Relaxed surfaces of W2AlO6 (P-1)

Miller indices refer to the conventional cell with roughly a = 10.5 Å, b = 7.1 Å, c = 5.7 Å, alpha = 66.4°, beta = 90.0°, gamma = 73.5°. A slab's termination, or an adsorbate's site, needn't be the most stable one. Unless it was free, the lattice is the bulk crystal's, which may come from another functional.

A (100) slab (8 Al, 48 O and 16 W atoms), relaxed in r2SCAN with the first 30 atoms held:
72
Lattice="5.6929 0 0 2.839 6.5154 0 0 0 34.6126" pbc="T T F"
W 1.244 0.003 12.377
O 7.106 3.255 13.591
O 4.252 3.3 13.795
O 7.114 6.485 14.178
O 4.204 6.489 14.349
Al 1.398 3.209 15.499
O 2.842 1.927 15.588
O 5.643 1.932 15.608
O 2.792 4.551 15.639
O 5.689 4.552 15.626
Al 4.24 3.275 15.713
W 5.797 6.498 15.701
W 8.362 6.498 15.733
O 4.24 6.49 17.011
O 4.228 0.02 17.212
O 1.404 3.196 17.4
O 4.231 3.241 17.601
W 2.674 3.234 18.912
W 5.802 3.234 18.879
Al 4.231 6.456 18.9
O 2.79 1.289 19.025
O 5.682 1.284 19.005
O 2.782 5.18 18.987
O 5.68 5.181 18.973
Al 4.235 0.007 19.113
O 4.267 3.242 20.264
O 7.051 3.247 20.434
O 4.22 6.432 20.817
O 7.058 6.477 21.022
W 4.388 3.213 22.235
O 4.302 6.279 7.391
O 4.288 0.188 7.626
W 0.154 0.115 8.754
W 2.746 0.111 8.801
O 2.827 2.088 8.827
O 5.755 2.104 8.787
O 2.869 4.566 8.867
O 5.706 4.581 8.907
Al 4.288 3.338 9.019
Al 7.135 3.388 9.198
O 4.334 0.044 10.204
O 1.405 0.055 10.328
O 4.28 3.208 10.801
O 1.425 3.259 11.01
O 2.844 5.014 12.225
O 5.673 5.263 12.243
W 7.288 6.499 12.187
O 2.851 1.242 12.304
O 5.693 1.491 12.343
W 2.989 3.136 12.312
W 5.543 3.365 12.318
W 2.643 0.08 22.3
O 5.632 1.725 22.269
O 2.781 1.974 22.308
W 2.928 6.366 22.295
W 6.877 3.232 22.426
O 2.798 4.468 22.369
O 5.628 4.717 22.388
O 7.047 6.472 23.603
O 1.353 0.008 23.812
O 4.227 3.161 24.285
O 6.992 3.172 24.408
Al 7.03 6.343 25.415
Al 4.183 6.394 25.594
O 2.766 5.151 25.706
O 5.603 5.165 25.745
O 2.805 1.128 25.786
O 5.57 1.112 25.825
W 2.886 3.105 25.811
W 5.478 3.101 25.858
O 1.344 3.028 26.987
O 4.17 3.452 27.222

A (210) slab (12 Al, 72 O and 24 W atoms), relaxed in r2SCAN with the first 42 atoms held:
108
Lattice="5.6929 0 0 0.0455 14.0333 0 0 0 28.5855" pbc="T T F"
Al 1.458 4.871 11.845
Al 1.453 0.155 11.887
W 1.655 9.536 11.902
Al 4.301 4.765 12.041
W 4.144 9.417 12.027
Al 4.295 0.049 12.084
O 0.05 1.019 12.92
O 2.851 1.009 12.938
O 0.057 5.72 12.893
O 2.852 5.709 12.902
O 0.052 10.333 12.874
O 2.91 10.487 13.07
O 1.465 3.503 13.165
O 1.487 12.801 13.211
O 4.292 3.391 13.338
O 1.481 8.106 13.262
O 4.265 7.988 13.385
O 4.325 12.686 13.386
W 2.735 2.449 14.249
W 0.17 2.473 14.226
W 0.19 11.676 14.208
W 0.165 7.027 14.336
W 2.729 7.004 14.359
W 2.755 11.834 14.378
O 4.328 1.489 15.201
O 4.301 6.085 15.248
O 4.312 10.824 15.2
O 1.418 1.37 15.323
O 1.435 5.973 15.42
O 1.458 10.709 15.375
O 5.728 13.022 15.516
O 0.049 8.468 15.647
O 0.047 3.767 15.684
O 2.843 3.757 15.693
O 2.85 8.458 15.665
O 2.893 13.177 15.711
Al 4.292 4.712 16.544
Al 4.297 9.428 16.501
W 4.449 0.059 16.559
Al 1.441 4.605 16.741
Al 1.447 9.322 16.698
W 1.29 13.974 16.684
O 5.608 5.524 6.457
W 0.485 5.164 8.002
O 2.345 5.895 8.017
O 0.088 1.51 8.239
O 2.938 1.585 8.199
O 2.917 10.778 8.249
O 0.099 10.78 8.271
O 4.256 8.155 8.514
Al 1.538 0.677 8.609
Al 1.512 9.855 8.632
O 4.363 13.165 8.616
O 4.55 3.904 8.683
O 1.404 8.171 8.731
O 1.514 13.022 8.741
O 1.477 3.671 8.897
W 2.945 6.937 9.384
W 5.454 7.125 9.543
W 3.149 2.741 9.614
W 5.588 12.041 9.585
W 3.122 12.05 9.561
W 5.636 2.625 9.708
O 1.544 1.439 10.381
O 1.534 10.862 10.383
O 1.374 6.168 10.485
O 4.314 1.547 10.681
O 4.207 6.059 10.656
O 4.325 10.938 10.67
O 2.899 8.421 10.831
O 0.041 8.596 11.049
O 0.041 3.897 11.135
O 2.879 3.906 11.087
O 0.079 13.29 11.072
O 2.929 13.275 11.073
O 2.858 0.88 17.537
O 0.02 5.571 17.499
O 2.858 5.579 17.45
O 2.866 10.22 17.513
O 5.709 10.235 17.513
O 5.694 1.055 17.755
O 4.385 3.418 17.929
O 4.279 7.93 17.905
O 4.313 12.571 17.915
O 1.526 3.309 18.1
O 1.356 8.038 18.205
O 1.411 12.648 18.202
W 2.956 6.851 18.877
W 3.138 2.352 19.043
W 5.443 6.735 18.972
W 3.05 11.469 19
W 5.515 11.46 19.024
W 5.648 2.54 19.201
O 1.422 5.805 19.689
O 1.431 10.488 19.845
O 1.496 1.306 19.855
O 4.042 5.572 19.902
Al 1.362 8.8 19.976
O 4.274 10.345 19.969
Al 1.433 13.655 19.954
O 4.337 1.322 20.072
O 2.811 7.967 20.347
O 2.845 12.73 20.314
O 5.721 12.732 20.336
O 5.654 7.892 20.386
O 0.554 3.581 20.568
W 2.415 4.312 20.583
O 2.984 3.953 22.129

A (120) slab (16 Al, 96 O and 32 W atoms), relaxed in r2SCAN with the first 60 atoms held:
144
Lattice="5.6929 0 0 -2.7331 20.0606 0 0 0 27.5075" pbc="T T F"
W 2.984 0.016 12.009
O 1.426 1.313 12.122
O 4.28 1.518 12.077
Al 4.292 3.435 12.093
O 4.301 5.324 12.119
W 0.165 6.634 12.121
W 2.729 6.602 12.122
O 4.265 7.986 12.108
O 1.481 8.156 12.102
W 4.144 9.958 12.128
W 1.655 10.13 12.122
O -1.375 11.931 12.148
O 1.534 12.101 12.142
W -0.059 13.454 12.128
W 3.069 13.486 12.128
O 1.498 14.764 12.13
O -1.329 14.965 12.085
Al -1.335 16.866 12.089
O -1.32 18.775 12.127
W 5.548 0.011 12.241
Al 1.441 3.222 12.16
O 1.435 5.123 12.165
Al 1.507 16.653 12.157
O 1.519 18.57 12.173
O -0.003 3.316 13.442
O 2.889 3.335 13.436
O 0.052 10.025 13.374
O 0.059 16.731 13.432
O 2.956 16.745 13.433
O 2.91 9.999 13.622
O 2.828 0.071 13.885
O -0.007 0.046 14.133
O 2.85 6.735 14.071
O 0.049 6.755 14.065
O 0.049 13.387 14.075
O 2.947 13.4 14.076
O 4.304 4.948 15.342
Al 4.297 6.849 15.347
W 0.19 10.06 15.266
O 1.487 11.561 15.334
W 1.595 0.113 15.379
O 4.257 1.914 15.406
O 1.474 2.085 15.4
W -0.119 3.437 15.386
W 3.009 3.469 15.386
O 1.438 4.747 15.388
Al 1.447 6.636 15.414
O 1.458 8.553 15.431
O 4.312 8.758 15.385
O -1.368 11.357 15.38
Al -1.352 13.266 15.418
Al 1.498 13.479 15.351
O -1.359 15.167 15.423
O 1.507 15.368 15.377
W -0.064 16.645 15.379
W 3.064 16.678 15.379
O 1.471 18.03 15.365
O -1.312 18.2 15.36
W 1.35 20.001 15.386
W 2.755 10.055 15.499
O 0.019 0.254 7.193
O -1.283 9.845 7.449
O 2.849 0.145 7.458
O -0.127 6.861 7.744
O -0.148 12.373 7.761
O 2.82 13.677 7.954
O 1.229 15.547 8.041
O 2.957 7.717 8.208
W 4.393 0.152 8.603
Al 1.32 12.959 8.558
O -1.293 15.761 8.563
O 1.438 18.265 8.649
O 4.329 2.185 8.704
O 1.506 5.025 8.672
W 2.984 9.627 8.677
O 1.729 11.192 8.662
W -1.453 20.019 8.655
O 1.43 1.96 8.785
O 4.244 4.741 8.798
Al 1.256 6.997 8.773
O 1.002 8.918 8.819
W -0.111 10.45 8.779
Al 4.301 6.592 8.895
Al -1.414 13.076 8.865
O -1.17 18.238 8.874
W 0.216 3.519 9.027
W 2.678 3.484 9.044
W 0.268 16.884 9.013
W 2.694 15.48 9.243
O 3.988 11.379 9.335
O 0.122 13.424 9.991
O 2.893 0.146 10.082
O 5.627 0.08 10.188
O 0.015 6.745 10.239
O 3.027 13.838 10.216
O 2.888 6.582 10.271
O 2.872 9.717 10.595
O 0.032 10.172 10.802
O 2.905 16.599 10.841
O 0.043 3.383 10.864
O 2.84 3.361 10.877
O 0.11 16.781 10.87
O 0.002 6.688 16.643
O 2.899 6.71 16.631
O 2.895 13.35 16.638
O 0.1 13.532 16.666
O -2.72 19.959 16.705
O 2.867 0.354 16.912
O 2.85 3.489 17.237
O 0.031 3.326 17.269
O 0.111 9.991 17.319
O -0.022 16.294 17.292
O 2.846 9.924 17.426
O 2.884 16.708 17.516
O -0.983 18.752 18.172
W 0.311 14.652 18.265
W -0.17 6.552 18.481
W 3.061 6.587 18.463
W 2.737 13.247 18.494
Al 1.437 3.479 18.613
O -1.518 11.893 18.634
Al -1.274 17.055 18.643
O 4.736 1.153 18.689
Al 4.482 3.074 18.735
O 1.494 5.33 18.709
O 4.309 8.111 18.723
W -2.576 19.681 18.729
W 2.754 0.444 18.83
O 4.232 5.045 18.836
O 1.409 7.885 18.803
O 1.276 18.94 18.845
W 1.345 9.919 18.905
W -1.235 10.113 18.853
O 1.567 11.866 18.859
O -1.394 14.37 18.944
Al 1.685 17.173 18.95
O 2.781 2.354 19.299
O 1.776 14.585 19.467
O 0.185 16.454 19.553
O 3.153 17.758 19.747
O 0.172 3.21 19.763
O 2.889 9.926 20.05
O 1.328 0.226 20.058
O 0.026 9.816 20.315
